Relaxed point defects in NaSiSe2 (P2/c)

Each is one defect in a periodic cell, named by the atoms that it adds and removes. Nearby atoms may have rearranged, and its site needn't be the most stable one. Unless it was free, the lattice is the bulk crystal's, which may come from another functional.

One interstitial Se atom (Na12Se25Si12, charge +2), loosely relaxed in r2SCAN:
49
Lattice="-1.8562 -8.02 6.2563 8.1627 -8.02 0.0626 6.3065 8.02 6.3189" pbc="T T T"
Si 6.525 -7.102 1.263
Na 3.551 -4.823 1.565
Si 8.754 -7.132 1.951
Se 9.251 -5.244 2.988
Se 0.997 -5.168 3.062
Se 5.319 1.012 3.132
Se 5.213 -7.078 3.183
Se 5.23 -2.793 3.19
Se 1.191 -0.967 3.177
Si 5.724 -0.952 4.32
Si 5.747 -8.93 4.468
Na 6.756 -4.845 4.648
Na 2.826 -3.388 4.66
Na 10.696 -3.43 4.727
Na 6.707 -13.048 4.815
Na 6.823 2.95 4.799
Si 8.007 -8.872 5.094
Si 7.854 -0.949 5.185
Se 4.302 -0.924 6.127
Se 8.171 5.139 6.14
Se 0.028 -7.116 6.211
Se 8.286 -2.874 6.199
Se 12.302 -0.981 6.303
Se 4.258 -13.236 6.443
Se 8.605 -10.692 6.374
Se 4.445 -8.981 6.363
Se 4.367 -5.18 6.409
Se 4.243 2.913 6.411
Se 8.568 -7.09 6.539
Se 8.321 0.95 6.459
Si 4.718 0.985 7.383
Si 4.847 -7.018 7.54
Na 1.773 -5.336 7.737
Na 5.842 -3.088 7.809
Na 5.874 -11.11 7.947
Se 9.927 -9.064 7.888
Na 5.813 4.944 7.887
Na 9.964 -4.374 8.012
Si 6.889 0.98 8.266
Si 7.024 -7.001 8.386
Se 11.324 -7.131 9.277
Se 3.067 -2.709 9.334
Se 7.456 -5.089 9.387
Se 7.275 -0.99 9.452
Se 7.436 -8.913 9.642
Se 11.688 -2.849 9.795
Si 3.654 -0.923 10.653
Na 9.013 -3.068 11.17
Si 5.907 -1.017 11.301

One interstitial Se atom (Na12Se25Si12, charge +4), loosely relaxed in r2SCAN:
49
Lattice="-1.8562 -8.02 6.2563 8.1627 -8.02 0.0626 6.3065 8.02 6.3189" pbc="T T T"
Si 6.403 -7.222 1.21
Na 3.518 -4.936 1.532
Si 8.646 -7.18 1.873
Se 9.117 -5.208 2.764
Se 5.074 -7.123 3.114
Se 1.035 -5.246 3.132
Se 5.141 -2.746 3.116
Se 1.178 -0.906 3.211
Se 5.342 1.092 3.168
Se 5.432 -10.874 3.646
Si 5.702 -0.938 4.233
Si 5.715 -8.857 4.487
Na 6.659 -4.875 4.499
Na 2.762 -3.32 4.635
Na 10.693 -3.934 4.693
Na 6.638 -13.189 4.771
Na 6.783 2.971 4.874
Si 7.968 -8.737 5.093
Si 7.875 -0.952 5.141
Se 8.312 -2.928 5.997
Se -0.073 -7.223 6.148
Se 4.343 -0.928 6.146
Se 8.148 5.066 6.22
Se 4.084 -13.443 6.264
Se 12.26 -1.171 6.319
Se 8.484 -10.593 6.417
Se 4.445 -8.909 6.407
Se 4.356 -5.135 6.378
Se 8.604 -6.933 6.48
Se 8.178 0.92 6.468
Se 4.264 2.915 6.55
Si 4.823 -6.945 7.537
Si 4.685 0.962 7.474
Na 1.714 -5.516 7.588
Na 5.585 -11.338 7.653
Na 5.819 -3.009 7.672
Se 9.712 -9.108 8.001
Na 5.842 4.94 8.015
Na 10.021 -4.071 8.059
Si 7.04 -6.736 8.257
Si 6.843 0.904 8.391
Se 7.413 -4.833 9.316
Se 2.891 -2.735 9.252
Se 11.283 -7.166 9.356
Se 7.264 -1.095 9.467
Se 7.826 -8.118 9.968
Si 3.593 -1.01 10.662
Na 9.009 -2.932 11.326
Si 5.855 -1.159 11.297

One interstitial Se atom (Na12Se25Si12, charge -2), loosely relaxed in r2SCAN:
49
Lattice="-1.8562 -8.02 6.2563 8.1627 -8.02 0.0626 6.3065 8.02 6.3189" pbc="T T T"
Si 6.698 -7.079 1.335
Na 3.676 -4.992 1.653
Si 8.926 -7.038 2.044
Se 1.179 -5.375 3.055
Se 9.293 -5.104 3.073
Se 5.16 -2.704 3.097
Se 5.358 -7.086 3.199
Se 5.061 1.027 3.176
Se 1.144 -0.903 3.254
Si 5.737 -0.898 4.268
Na 6.458 -13.155 4.485
Si 5.888 -9.005 4.524
Na 6.521 -4.652 4.574
Na 2.691 -3.083 4.699
Si 7.946 -0.947 4.927
Na 6.863 2.983 4.925
Na 10.94 -3.398 5.008
Si 8.133 -9.077 5.431
Se 8.102 -11.386 5.604
Se 8.337 -2.834 6.035
Se 7.636 -6.625 6.117
Se 4.469 -1.05 6.19
Se 4.323 -8.873 6.278
Se 0.237 -7.083 6.313
Se 4.273 -13.287 6.435
Se 8.411 0.878 6.358
Se 8.47 5.12 6.356
Se 4.066 -5.039 6.508
Se 12.573 -1.038 6.456
Se 4.348 2.759 6.66
Se 9.668 -8.937 7.144
Si 4.865 0.791 7.543
Si 4.586 -6.927 7.568
Na 5.937 -11.119 7.699
Na 9.819 -5.885 7.706
Na 1.578 -3.888 7.762
Na 5.926 -3.178 7.878
Si 6.813 -6.897 8.215
Si 7.083 0.799 8.249
Na 5.944 4.911 8.174
Se 7.501 -8.888 9.28
Se 7.422 -5.15 9.45
Se 11.661 -7.33 9.503
Se 7.442 -1.117 9.542
Se 11.478 -2.724 9.619
Se 3.488 -3.042 9.796
Si 3.941 -1.134 10.805
Na 9.083 -3.236 11.053
Si 6.15 -1.042 11.5

One interstitial Se atom (Na12Se25Si12, charge -4), loosely relaxed in r2SCAN:
49
Lattice="-1.8562 -8.02 6.2563 8.1627 -8.02 0.0626 6.3065 8.02 6.3189" pbc="T T T"
Si 6.573 -6.998 1.31
Na 3.666 -4.909 1.602
Si 8.821 -7.087 2.058
Se 9.258 -5.065 2.923
Se 5.098 -6.965 3.015
Se 1.196 -5.392 3.046
Se 5.256 1.033 3.106
Se 5.273 -2.769 3.187
Se 1.079 -0.824 3.326
Si 5.856 -0.892 4.246
Si 5.951 -9.068 4.369
Na 6.647 -4.89 4.579
Na 2.677 -2.904 4.702
Na 10.897 -3.603 4.846
Si 8.049 -0.918 4.904
Na 6.801 2.976 5.04
Se 8.114 -11.588 5.468
Si 8.076 -9.318 5.908
Se 8.376 -2.83 5.999
Se 4.521 -1.052 6.138
Se 4.299 -8.858 6.191
Se 4.265 -13.237 6.301
Se 0.107 -7.096 6.275
Se 8.234 -6.394 6.356
Se 4.212 -5.091 6.417
Se 12.472 -0.997 6.422
Se 8.406 0.862 6.401
Se 8.349 5.122 6.41
Se 4.34 2.757 6.652
Se 9.912 -9.359 7.281
Si 4.775 -6.989 7.458
Si 4.832 0.779 7.522
Na 5.949 -11.044 7.575
Na 1.644 -4.208 7.595
Na 5.933 -3.226 7.838
Na 9.769 -4.773 8.074
Si 7.017 -6.832 8.16
Si 7.048 0.794 8.259
Na 5.825 4.982 8.377
Se 7.579 -8.886 9.295
Se 11.589 -7.363 9.441
Se 7.364 -1.153 9.536
Se 7.258 -5.142 9.625
Se 11.197 -2.875 9.585
Se 3.487 -3.091 9.81
Na 12.674 -5.191 10.715
Si 3.858 -1.145 10.787
Na 8.977 -3.146 11.212
Si 6.058 -1.058 11.5

One interstitial Se atom (Na12Se25Si12, charge +3, atomic moments summing to 0.6 μB), loosely relaxed in r2SCAN:
49
Lattice="-1.8562 -8.02 6.2563 8.1627 -8.02 0.0626 6.3065 8.02 6.3189" pbc="T T T"
Si 6.497 -7.12 1.261
Na 3.553 -4.815 1.546
Si 8.736 -7.14 1.938
Se 9.215 -5.244 2.972
Se 1.028 -5.163 3.077
Se 5.168 -7.096 3.166
Se 5.252 -2.787 3.193
Se 1.203 -0.961 3.177
Se 5.337 1.025 3.152
Si 5.728 -0.943 4.309
Si 5.74 -8.921 4.47
Na 6.728 -4.88 4.625
Na 2.835 -3.386 4.629
Na 10.686 -3.507 4.739
Na 6.707 -13.078 4.801
Na 6.829 2.938 4.83
Si 8.007 -8.825 5.078
Si 7.882 -0.951 5.198
Se 8.161 5.128 6.139
Se 0.016 -7.129 6.207
Se 8.275 -2.892 6.176
Se 4.358 -0.938 6.193
Se 12.269 -0.998 6.285
Se 4.241 -13.26 6.422
Se 8.652 -10.634 6.39
Se 4.44 -8.975 6.366
Se 4.335 -5.171 6.419
Se 4.254 2.91 6.418
Se 8.562 -7.03 6.505
Se 8.33 0.938 6.469
Si 4.743 1.009 7.423
Si 4.84 -7.011 7.528
Na 1.747 -5.376 7.743
Na 5.868 -3.126 7.821
Na 5.859 -11.142 7.9
Se 9.918 -9.043 7.893
Na 5.821 4.947 7.902
Na 9.98 -4.343 8.036
Si 6.917 0.976 8.304
Si 7.022 -6.97 8.356
Se 11.343 -7.086 9.31
Se 3.02 -2.669 9.299
Se 7.464 -5.093 9.408
Se 7.283 -1.008 9.456
Se 7.413 -8.932 9.572
Se 11.716 -2.856 9.823
Si 3.65 -0.899 10.663
Na 9.021 -3.042 11.185
Si 5.906 -1.029 11.299

One interstitial Se atom (Na12Se25Si12, charge +1, atomic moments summing to 0.6 μB), relaxed in r2SCAN:
49
Lattice="-1.8562 -8.02 6.2563 8.1627 -8.02 0.0626 6.3065 8.02 6.3189" pbc="T T T"
Si 6.487 -7.011 1.225
Na 3.582 -4.684 1.584
Si 8.707 -7.01 1.955
Se 1.057 -5.113 3.002
Se 5.085 -6.995 3.081
Se 9.137 -5.158 3.067
Se 1.068 -0.896 3.126
Se 5.362 0.985 3.207
Se 5.199 -2.816 3.307
Si 5.602 -8.859 4.359
Si 5.717 -0.973 4.407
Na 6.649 -13.014 4.66
Na 10.826 -3.325 4.682
Na 6.728 -4.911 4.769
Na 2.736 -3.303 4.797
Na 6.899 3.028 4.835
Si 7.838 -8.781 5.016
Si 7.918 -0.964 5.17
Se 8.178 -10.793 6.028
Se 8.383 -2.863 6.198
Se 8.313 5.258 6.215
Se 4.309 -8.925 6.285
Se 0.071 -6.956 6.272
Se 4.345 -0.943 6.265
Se 12.402 -0.923 6.286
Se 4.221 -13.157 6.383
Se 8.415 -7.016 6.384
Se 8.387 0.959 6.411
Se 4.303 2.873 6.405
Se 4.326 -5.132 6.511
Si 4.811 -7.026 7.537
Si 4.752 0.994 7.49
Na 5.751 -11.099 7.903
Na 9.985 -4.611 7.931
Na 5.966 -3.071 7.876
Se 1.637 -2.465 7.863
Na 5.814 4.986 7.851
Na 1.749 -5.331 7.96
Si 7.034 -7.025 8.259
Si 6.967 1.006 8.252
Se 11.463 -7.056 9.38
Se 7.491 -5.169 9.365
Se 7.385 -8.971 9.508
Se 7.419 -0.899 9.519
Se 11.544 -2.761 9.645
Se 3.508 -2.81 9.657
Si 3.829 -0.824 10.681
Na 8.993 -3.143 11.059
Si 6.046 -0.887 11.379

One interstitial Se atom (Na12Se25Si12, charge -1, atomic moments summing to 0.6 μB), loosely relaxed in r2SCAN:
49
Lattice="-1.8562 -8.02 6.2563 8.1627 -8.02 0.0626 6.3065 8.02 6.3189" pbc="T T T"
Si 6.639 -7.121 1.318
Na 3.619 -4.953 1.67
Si 8.87 -7.083 2.015
Se 9.28 -5.157 3.033
Se 1.114 -5.343 3.088
Se 5.186 1.031 3.143
Se 5.342 -7.111 3.23
Se 5.237 -2.757 3.159
Se 1.172 -0.928 3.24
Si 5.77 -0.909 4.277
Si 5.884 -8.99 4.545
Na 6.456 -13.314 4.574
Na 6.674 -4.769 4.626
Na 2.754 -3.098 4.709
Na 10.889 -3.399 4.794
Na 6.789 3.027 4.897
Si 7.961 -0.923 5.014
Si 8.138 -9.024 5.365
Se 8.115 -11.396 5.601
Se 8.37 -2.825 6.091
Se 4.46 -0.996 6.169
Se 4.411 -8.908 6.343
Se 0.158 -7.094 6.274
Se 8.084 -6.643 6.253
Se 8.359 5.147 6.308
Se 4.239 -5.107 6.428
Se 12.497 -1.05 6.404
Se 8.34 0.932 6.397
Se 4.236 -13.293 6.472
Se 4.302 2.835 6.597
Se 9.565 -9.457 7.108
Si 4.768 0.872 7.517
Si 4.753 -6.942 7.569
Na 5.955 -11.141 7.745
Na 1.645 -4.507 7.651
Na 9.85 -4.824 7.934
Na 5.897 -3.147 7.873
Na 5.92 4.904 8.117
Si 6.985 -6.889 8.245
Si 6.982 0.845 8.265
Se 7.492 -8.898 9.389
Se 11.437 -7.306 9.371
Se 7.407 -5.107 9.508
Se 7.388 -1.09 9.511
Se 3.432 -3.014 9.679
Se 11.557 -2.787 9.717
Si 3.821 -1.092 10.699
Na 9.064 -3.103 11.171
Si 6.042 -1.035 11.42

One interstitial Se atom (Na12Se25Si12, charge -3, atomic moments summing to 0.5 μB), loosely relaxed in r2SCAN:
49
Lattice="-1.8562 -8.02 6.2563 8.1627 -8.02 0.0626 6.3065 8.02 6.3189" pbc="T T T"
Si 6.601 -7.053 1.335
Na 3.65 -4.984 1.627
Si 8.848 -7.086 2.038
Se 9.262 -5.099 2.957
Se 5.188 -7.023 3.123
Se 1.173 -5.414 3.053
Se 5.246 -2.76 3.137
Se 5.209 1.018 3.136
Se 1.128 -0.873 3.301
Si 5.828 -0.917 4.258
Si 5.929 -9.013 4.45
Na 6.609 -4.801 4.585
Na 2.719 -2.999 4.689
Na 10.905 -3.586 4.843
Si 8.031 -0.944 4.902
Na 6.807 2.98 4.997
Se 8.111 -11.514 5.439
Si 8.143 -9.199 5.591
Se 8.378 -2.847 6.014
Se 4.472 -1.047 6.137
Se 4.366 -8.856 6.254
Se 0.155 -7.103 6.29
Se 8.078 -6.49 6.271
Se 4.253 -13.275 6.371
Se 12.499 -1.02 6.433
Se 8.385 0.844 6.396
Se 8.355 5.122 6.406
Se 4.19 -5.078 6.456
Se 4.325 2.77 6.675
Se 9.799 -9.235 7.198
Si 4.756 -6.948 7.533
Si 4.806 0.778 7.531
Na 5.98 -11.092 7.599
Na 1.607 -4.119 7.603
Na 5.917 -3.193 7.874
Na 9.787 -4.801 7.993
Si 6.997 -6.851 8.199
Si 7.028 0.777 8.256
Na 5.851 4.93 8.33
Se 7.587 -8.905 9.264
Se 11.559 -7.345 9.45
Se 7.349 -5.127 9.587
Se 11.302 -2.791 9.645
Se 7.369 -1.153 9.551
Se 3.464 -3.077 9.78
Na 12.69 -5.209 10.774
Si 3.855 -1.14 10.768
Na 9.015 -3.112 11.243
Si 6.053 -1.062 11.498

Na in place of one Si atom (Na13Se24Si11, charge +1), loosely relaxed in r2SCAN:
48
Lattice="-1.8562 -8.02 6.2563 8.1627 -8.02 0.0626 6.3065 8.02 6.3189" pbc="T T T"
Si 6.897 -7.107 0.833
Na 3.73 -5.601 1.877
Se 9.454 -4.175 2.455
Se 0.986 -5.203 3.005
Se 6.159 -7.067 3.092
Se 5.229 1.024 3.112
Se 5.019 -2.773 3.19
Na 1.74 1.078 3.301
Se 1.041 -1.586 3.701
Si 5.573 -0.972 4.347
Si 5.813 -9.015 4.46
Na 6.578 -13.039 4.603
Na 6.72 -4.67 4.59
Na 2.71 -3.572 4.731
Na 10.826 -3.006 4.676
Na 6.798 3.136 4.83
Si 7.794 -0.954 5.095
Si 7.891 -9.224 5.488
Se 4.168 -8.705 6.073
Se 8.296 -2.86 6.128
Se 4.186 -0.954 6.195
Se 12.316 -0.976 6.231
Se 8.273 5.247 6.32
Se 4.164 -13.234 6.387
Se 4.455 -5.069 6.385
Se 8.18 0.917 6.415
Se 4.16 2.833 6.373
Se 8.231 -11.381 6.509
Se 8.44 -7.229 6.524
Se -0.799 -7.124 6.558
Si 4.785 -6.963 7.48
Si 4.595 0.947 7.469
Na 5.347 -10.861 7.699
Na 2.066 -4.873 7.876
Na 9.912 -4.606 7.938
Na 5.885 -2.998 7.929
Na 5.772 4.937 7.908
Si 6.967 -6.939 8.312
Si 6.781 0.936 8.287
Se 7.416 -5.048 9.341
Se 11.329 -7.144 9.361
Se 7.329 -8.864 9.51
Se 3.341 -2.943 9.465
Se 11.453 -2.746 9.626
Se 7.235 -0.89 9.653
Si 3.648 -1.051 10.52
Na 8.9 -3.148 11.13
Si 5.747 -0.994 11.465

Na in place of one Si atom (Na13Se24Si11, charge +3), loosely relaxed in r2SCAN:
48
Lattice="-1.8562 -8.02 6.2563 8.1627 -8.02 0.0626 6.3065 8.02 6.3189" pbc="T T T"
Se 2.194 -2.126 0.274
Si 5.918 -7.182 1.156
Na 3.534 -4.75 1.826
Na 2.243 0.551 2.143
Se 5.142 1.028 3.112
Se 5.268 -7.124 3.286
Se 0.979 -5.619 3.312
Se 5.096 -2.815 3.352
Se 0.888 -1.45 3.597
Si 5.557 -0.914 4.392
Na 10.802 -3.065 4.529
Si 5.56 -9.138 4.585
Na 6.838 -4.917 4.679
Na 6.818 3.059 4.831
Na 6.513 -13.115 4.854
Na 2.737 -3.131 4.907
Si 7.813 -0.949 5.054
Si 7.754 -9.133 5.405
Se 0.933 -6.828 5.367
Se 8.321 -2.851 6.058
Se 4.318 -5.229 6.228
Se 4.133 -0.884 6.213
Se 4.076 -8.946 6.318
Se 8.273 -11.302 6.35
Se 12.625 -1.047 6.38
Se 8.315 0.956 6.382
Se 4.06 -13.288 6.46
Se 8.306 -7.171 6.468
Se 4.361 2.903 6.501
Si 4.68 -7.021 7.482
Si 4.642 0.962 7.509
Na 5.742 -3.166 7.646
Na 5.483 -10.874 7.937
Na 9.875 -4.62 7.867
Na 2.274 -4.454 7.956
Si 6.873 0.64 8.131
Na 5.71 4.964 8.08
Si 6.875 -6.962 8.288
Se 7.696 -12.479 8.419
Se 7.321 -1.324 9.185
Se 7.318 -5.055 9.304
Se 11.372 -7.056 9.411
Se 7.326 -8.89 9.468
Se 11.399 -2.944 9.778
Se 3.559 -2.837 9.76
Si 3.911 -0.837 10.587
Na 8.813 -3.212 11.102
Si 6.187 -0.798 11.143

Na in place of one Si atom (Na13Se24Si11, charge -1), relaxed in r2SCAN:
48
Lattice="-1.8562 -8.02 6.2563 8.1627 -8.02 0.0626 6.3065 8.02 6.3189" pbc="T T T"
Si 6.896 -7.046 0.878
Na 3.729 -5.246 1.829
Se 0.987 -5.088 2.949
Se 5.819 -7.085 2.985
Se 9.26 -5.093 3.091
Se 5.255 0.933 3.074
Se 5.177 -2.879 3.328
Se 1.175 -1.177 3.308
Si 5.848 -9.044 4.303
Si 5.645 -0.992 4.358
Na 10.63 -3.223 4.527
Na 2.507 1.06 4.457
Na 6.995 -4.895 4.745
Na 6.68 3.175 4.699
Na 6.713 -12.851 4.763
Na 2.524 -3.23 4.757
Si 8.01 -9.221 5.13
Si 7.827 -0.912 5.169
Se 4.338 -8.925 6.109
Se 8.23 5.238 6.135
Se 4.209 -0.914 6.204
Se 12.278 -0.898 6.173
Se 4.155 2.863 6.334
Se 4.227 -13.15 6.371
Se 8.277 -7.152 6.37
Se 4.262 -5.181 6.356
Se 8.281 -2.702 6.372
Se 8.179 1.059 6.36
Se 8.233 -10.955 6.478
Se -0.814 -7.133 6.571
Si 4.758 -7.056 7.412
Si 4.62 1.008 7.474
Na 1.551 -5.04 7.732
Na 9.826 -4.792 7.859
Na 5.765 -3.055 7.877
Na 5.817 5.091 7.852
Na 5.818 -11.204 7.989
Si 6.938 -7.044 8.242
Si 6.816 1.03 8.251
Se 7.342 -5.147 9.321
Se 11.361 -7.065 9.353
Se 3.196 -2.899 9.36
Se 7.307 -8.941 9.531
Se 11.467 -2.831 9.53
Se 7.207 -0.826 9.583
Si 3.582 -1.043 10.473
Na 8.93 -3.11 11.041
Si 5.695 -0.92 11.387

Na in place of one Si atom (Na13Se24Si11, charge -3), relaxed in r2SCAN:
48
Lattice="-1.8562 -8.02 6.2563 8.1627 -8.02 0.0626 6.3065 8.02 6.3189" pbc="T T T"
Si 6.96 -6.944 1.456
Na 3.624 -4.764 1.659
Na 7.592 -3.286 1.93
Na 1.557 0.887 2.431
Se 1.04 -5.1 2.791
Se 5.066 0.9 3.125
Se 5.209 -7.137 3.202
Se 5.069 -2.922 3.507
Se 1.115 -1.517 3.493
Se 9.454 -4.743 3.678
Si 5.608 -9.075 4.379
Si 5.49 -0.978 4.46
Na 6.837 3.221 4.739
Na 6.618 -12.956 4.8
Na 6.793 -5.042 4.781
Na 10.891 -2.624 4.786
Na 2.319 -3.69 4.902
Si 7.793 -9.347 5.183
Si 7.715 -0.915 5.16
Se 0.332 -6.835 6.021
Se 8.453 5.324 6.156
Se 4.213 -9.052 6.29
Se 4.111 -0.882 6.309
Se 12.552 -0.836 6.309
Se 8.234 1.058 6.254
Se 8.16 -7.333 6.394
Se 8.205 -2.628 6.429
Se 4.394 2.885 6.389
Se 8.025 -11.088 6.539
Se 4.192 -5.174 6.523
Na 9.766 -5.069 6.523
Se 4.2 -13.158 6.585
Si 4.594 -7.122 7.502
Si 4.718 1.017 7.531
Na 5.816 5.083 7.814
Na 5.746 -3.022 7.863
Si 6.804 -7.099 8.239
Na 1.686 -4.579 8.193
Si 6.947 0.951 8.191
Se 7.375 -5.181 9.165
Se 7.419 -0.959 9.389
Se 7.158 -9.001 9.502
Se 11.503 -7.009 9.451
Se 11.408 -2.885 9.542
Se 3.471 -2.748 9.592
Si 3.939 -0.862 10.703
Na 9.028 -3.511 10.964
Si 6.187 -0.738 11.373

Na in place of one Si atom (Na13Se24Si11, charge +2, atomic moments summing to 0.6 μB), relaxed in r2SCAN:
48
Lattice="-1.8562 -8.02 6.2563 8.1627 -8.02 0.0626 6.3065 8.02 6.3189" pbc="T T T"
Si 6.781 -7.088 0.826
Na 3.658 -5.372 1.708
Se 0.946 -5.11 2.88
Se 5.861 -7.025 2.999
Se 5.079 -2.824 3.188
Se 5.328 0.986 3.165
Se 1.061 -1.368 3.601
Si 5.646 -1.038 4.346
Si 5.684 -8.94 4.366
Na 6.632 -13.059 4.631
Na 2.724 -3.533 4.631
Na 10.808 -3.12 4.574
Na 2.64 0.794 4.614
Na 6.733 -4.798 4.664
Na 6.765 3.135 4.89
Si 7.842 -1.034 5.12
Si 7.803 -9.058 5.305
Se 4.076 -8.632 6.024
Se 8.367 -2.945 6.117
Se 4.271 -1.055 6.235
Se 12.226 -0.969 6.194
Se 4.155 -13.205 6.284
Se 8.391 -11.143 6.3
Se 4.077 2.743 6.332
Se 4.458 -5.015 6.443
Se 8.199 0.867 6.41
Se 8.242 5.302 6.355
Se 8.346 -7.137 6.467
Se -0.911 -7.155 6.684
Si 4.782 -6.948 7.459
Si 4.601 0.897 7.483
Na 5.266 -10.784 7.553
Na 2.037 -5.035 7.824
Na 5.694 5.043 7.878
Na 9.88 -4.627 8.012
Na 5.979 -3.023 7.993
Se 7.546 -12.227 8.27
Si 6.948 -6.99 8.325
Si 6.793 0.956 8.275
Se 11.321 -7.172 9.348
Se 7.329 -8.957 9.475
Se 7.401 -5.173 9.478
Se 3.346 -2.968 9.451
Se 11.441 -2.793 9.675
Se 7.256 -0.799 9.722
Si 3.593 -1.07 10.532
Na 8.856 -3.109 11.124
Si 5.717 -0.952 11.478

Na in place of one Si atom (Na13Se24Si11, charge +4, atomic moments summing to 0.6 μB), loosely relaxed in r2SCAN:
48
Lattice="-1.8562 -8.02 6.2563 8.1627 -8.02 0.0626 6.3065 8.02 6.3189" pbc="T T T"
Si 5.945 -7.189 1.118
Na 3.567 -4.844 1.89
Na 3.266 -0.762 1.994
Se 5.203 -7.097 3.223
Se 5.234 1.094 3.176
Se 5.032 -2.721 3.395
Se 1.027 -5.67 3.461
Se 0.878 -1.314 3.528
Si 5.493 -9.057 4.524
Si 5.601 -0.841 4.467
Na 6.793 -4.92 4.724
Na 10.854 -3.014 4.704
Na 6.47 -13.111 4.839
Na 6.823 3.246 4.855
Na 2.725 -3.038 5.011
Si 7.848 -0.906 5.116
Si 7.705 -8.955 5.284
Se 0.622 -6.865 5.494
Se 8.312 -2.845 6.069
Se 8.276 -11.098 6.241
Se 4.29 -5.187 6.239
Se 4.152 -0.823 6.244
Se 4.01 -8.841 6.269
Se 12.638 -1.076 6.378
Se 8.295 1.016 6.433
Se 8.341 5.516 6.379
Se 4.122 -13.252 6.508
Se 8.371 -7.119 6.461
Se 4.379 2.959 6.527
Si 4.702 -6.969 7.486
Si 4.648 1.024 7.542
Na 5.692 -3.129 7.669
Na 5.334 -10.651 7.943
Na 9.903 -4.565 7.869
Na 2.108 -4.802 7.959
Na 5.734 4.951 8.132
Se 7.588 -12.14 8.233
Si 6.868 0.668 8.204
Si 6.911 -6.952 8.255
Se 7.357 -1.314 9.211
Se 7.32 -5.05 9.281
Se 11.358 -7.035 9.418
Se 7.367 -8.838 9.52
Se 3.39 -2.826 9.586
Se 11.404 -2.914 9.792
Si 3.835 -0.889 10.52
Na 8.842 -3.351 11.108
Si 6.106 -0.924 11.107

Na in place of one Si atom (Na13Se24Si11, charge -2, atomic moments summing to 0.6 μB), loosely relaxed in r2SCAN:
48
Lattice="-1.8562 -8.02 6.2563 8.1627 -8.02 0.0626 6.3065 8.02 6.3189" pbc="T T T"
Si 7.702 -6.608 1.595
Na 3.761 -5.644 1.672
Se 0.977 -5.081 2.777
Se 9.037 -5.21 2.973
Se 5.233 0.994 3.137
Se 5.6 -7.113 3.191
Se 5.083 -2.849 3.256
Se 1.025 -1.071 3.269
Si 5.573 -1 4.331
Si 5.7 -8.986 4.419
Na 2.468 1.042 4.496
Na 2.448 -3.228 4.574
Na 6.683 -12.919 4.725
Na 6.734 -4.942 4.729
Na 10.84 -2.973 4.655
Na 6.647 3.257 4.713
Si 7.898 -9.185 5.139
Si 7.774 -0.962 5.086
Se 8.284 5.243 6.093
Se -0.29 -7.049 6.219
Se 8.258 -2.826 6.168
Se 12.334 -0.992 6.168
Se 4.162 -0.942 6.185
Se 4.273 -8.969 6.299
Se 8.093 1.013 6.254
Se 4.064 2.833 6.308
Se 8.28 -10.953 6.413
Se 8.244 -7.126 6.376
Se 4.193 -5.167 6.378
Se 4.477 -13.203 6.625
Si 4.7 -7.026 7.45
Si 4.541 0.986 7.479
Na 1.509 -5.137 7.616
Na 5.78 -3.063 7.826
Na 5.723 5.201 7.786
Na 5.79 -11.048 7.927
Na 9.862 -4.607 7.965
Si 6.902 -7 8.237
Si 6.766 0.997 8.18
Se 7.341 -5.122 9.327
Se 3.272 -2.907 9.279
Se 11.339 -7.111 9.369
Se 7.267 -0.881 9.409
Se 7.288 -8.932 9.479
Se 11.407 -2.845 9.677
Si 3.596 -1.103 10.573
Si 5.814 -0.913 11.279
Na 9.081 -3.382 11.365

Na in place of one Se atom (Na13Se23Si12, charge +3), relaxed in r2SCAN:
48
Lattice="-1.8562 -8.02 6.2563 8.1627 -8.02 0.0626 6.3065 8.02 6.3189" pbc="T T T"
Si 6.473 -6.73 1.432
Si 8.489 -7.807 1.476
Na 3.517 -4.643 1.484
Se 1.056 -5.255 2.965
Se 5.238 0.86 3.144
Se 5.039 -6.955 3.167
Se 1.055 -1.069 3.161
Se 5.121 -2.936 3.295
Si 5.51 -8.967 4.296
Si 5.662 -1.077 4.335
Na 2.733 0.934 4.561
Na 6.73 -12.958 4.676
Na 6.744 3.007 4.656
Na 2.607 -3.717 4.832
Na 6.499 -4.894 4.927
Si 7.708 -9.059 5.052
Na 11.004 -2.785 5.137
Si 7.857 -1.064 5.119
Se 8.357 -2.976 6.12
Se 8.295 5.134 6.094
Se 8.236 -10.896 6.168
Se 4.132 -8.927 6.157
Se 0.107 -7.125 6.269
Se 8.237 -7.12 6.267
Se 4.307 -1.052 6.269
Se 8.33 0.889 6.286
Se 4.182 2.732 6.334
Se 4.28 -13.06 6.386
Se 12.984 -0.862 6.535
Se 4.214 -5.093 6.639
Si 4.661 -7.058 7.458
Si 4.765 0.903 7.474
Na 5.645 -10.902 7.783
Na 5.852 4.688 7.823
Na 9.855 -9.244 7.885
Na 9.879 -4.777 7.927
Na 5.929 -3.154 7.976
Si 6.873 -7.095 8.226
Si 6.999 0.894 8.177
Se 7.297 -9.068 9.423
Se 11.506 -7.096 9.397
Se 7.434 -5.298 9.354
Se 7.546 -1.008 9.394
Se 11.471 -2.799 9.47
Se 3.273 -2.833 9.591
Si 3.958 -0.966 10.536
Na 8.96 -3.229 10.946
Si 6.171 -1.002 11.235
